Relaxed structures: P42/mnm IrO2(110) on P-6m2 WC(10-10)

2 cells of IrO2(110) on 5 of WC(10-10), with [001] along [1-21-6]; the film is strained by +2.8% and +0.2% in the plane and −0.2% along its normal. The learned potential PET-MAD placed the film on the substrate, for up to three pairs of terminations. DFT then relaxed up to 6 Å on each side of the interface, with the rest of the substrate held and the rest of the film rigid, and the same atoms of each slab alone.

The interface (25 C, 16 Ir, 32 O and 25 W atoms), relaxed in r2SCAN+rVV10:
98
Lattice="-5.6658 2.9049 0 -2.8329 -5.8098 0 0 0 38.4" pbc="T T F"
W -5.668 -2.905 7.337
W -2.835 -2.905 7.337
W -5.668 0 7.337
W -2.835 0 7.337
W -0.002 0 7.337
C -4.253 -4.358 8.063
C -7.086 -1.453 8.063
C -4.253 -1.453 8.063
C -1.42 -1.453 8.063
C -4.253 1.452 8.063
W -2.834 -4.357 9.768
W -5.667 -1.452 9.768
W -2.834 -1.452 9.768
W -5.667 1.452 9.768
W -2.834 1.452 9.768
C -7.087 -2.905 10.624
C -4.254 -2.905 10.624
C -1.421 -2.905 10.624
C -4.254 0 10.624
C -1.421 0 10.624
W -5.666 -2.905 12.298
W -2.833 -2.905 12.298
W -5.666 0 12.298
W -2.833 0 12.298
W 0 0 12.298
C -4.249 -4.357 13.137
C -7.082 -1.452 13.137
C -4.249 -1.452 13.137
C -1.416 -1.452 13.137
C -4.249 1.452 13.137
W -2.831 -4.353 14.815
W -5.667 -1.453 14.817
W -2.836 -1.46 14.806
W -5.664 1.454 14.809
W -2.833 1.452 14.809
C -7.082 -0.002 15.643
C -4.248 -0.019 15.642
C -1.409 0 15.628
C -7.094 -2.889 15.651
C -4.25 -2.907 15.675
W -5.686 -2.857 17.344
W -2.843 -0.031 17.284
W -8.489 -2.895 17.359
W -2.834 -2.912 17.353
W -5.668 0.008 17.357
C -1.419 -1.467 17.797
C -4.217 1.453 17.795
C -4.392 -4.386 18.043
C -4.17 -1.517 18.214
C -7.042 -1.336 18.18
O -2.26 0.964 19.234
O -5.383 2.556 19.386
Ir -6.784 -0.558 20.233
Ir -3.94 -1.921 20.264
O -1.964 -1.559 20.339
O -5.894 -2.347 20.412
O -4.807 -0.112 20.401
O -3.084 -3.799 20.479
Ir -3.929 1.689 20.472
Ir -1.079 0.204 20.589
O -2.559 0.922 21.678
O -5.323 2.32 21.715
O -3.918 -1.971 22.341
O -6.735 -0.465 22.313
Ir -2.507 -2.701 23.545
Ir -5.335 -1.244 23.547
O -3.364 -4.501 23.57
O -6.199 -3.043 23.596
O -1.647 -0.906 23.589
O -4.478 0.546 23.619
Ir -2.513 0.931 23.599
Ir -5.329 2.372 23.616
O -3.924 -1.978 24.773
O -6.756 -0.526 24.773
O -2.507 0.93 25.524
O -5.34 2.383 25.524
O -3.062 -3.811 26.75
O -5.894 -2.358 26.75
Ir -3.922 -1.972 26.737
O -1.95 -1.589 26.734
Ir -6.755 -0.52 26.737
O -4.783 -0.137 26.734
Ir -1.09 0.205 26.735
Ir -3.923 1.657 26.735
O -2.514 0.916 27.927
O -5.347 2.368 27.927
O -3.913 -1.954 28.68
O -6.746 -0.502 28.68
Ir -2.492 0.956 29.837
Ir -5.325 2.409 29.837
Ir -2.492 -2.674 29.926
Ir -5.325 -1.222 29.926
O -3.356 -4.48 29.964
O -6.189 -3.027 29.964
O -1.627 -0.87 29.968
O -4.46 0.582 29.968
O -3.91 -1.95 31.063
O -6.743 -0.498 31.063

The strained slab of P42/mnm IrO2(110) alone (16 Ir and 32 O atoms), relaxed in r2SCAN+rVV10:
48
Lattice="-5.6658 2.9049 0 -2.8329 -5.8098 0 0 0 25.6" pbc="T T F"
O -2.499 0.903 6.903
O -5.331 2.355 6.903
O -3.052 -3.835 8.038
O -5.885 -2.382 8.038
O -1.945 -1.625 8.037
O -4.778 -0.172 8.037
Ir -3.915 -2.003 8.136
Ir -6.748 -0.551 8.136
Ir -1.082 0.176 8.056
Ir -3.915 1.628 8.056
O -2.501 0.899 9.277
O -5.333 2.351 9.277
O -3.919 -2.012 10.036
O -6.752 -0.56 10.036
O -3.364 -4.537 11.219
O -6.197 -3.084 11.219
Ir -2.503 -2.738 11.227
Ir -5.336 -1.286 11.227
O -1.643 -0.938 11.217
O -4.475 0.514 11.217
Ir -2.503 0.894 11.217
Ir -5.336 2.346 11.217
O -3.921 -2.015 12.424
O -6.754 -0.563 12.424
O -2.504 0.894 13.175
O -5.337 2.346 13.175
O -3.059 -3.848 14.401
O -5.892 -2.395 14.401
Ir -3.919 -2.009 14.388
O -1.948 -1.626 14.385
Ir -6.752 -0.557 14.388
O -4.78 -0.174 14.385
Ir -1.087 0.168 14.386
Ir -3.92 1.62 14.386
O -2.511 0.879 15.578
O -5.344 2.331 15.578
O -3.91 -1.991 16.33
O -6.743 -0.538 16.33
Ir -2.49 0.919 17.488
Ir -5.322 2.372 17.488
O -3.353 -4.517 17.615
O -6.186 -3.064 17.615
Ir -2.489 -2.711 17.577
Ir -5.322 -1.258 17.577
O -1.624 -0.907 17.619
O -4.457 0.545 17.619
O -3.907 -1.987 18.714
O -6.74 -0.535 18.714
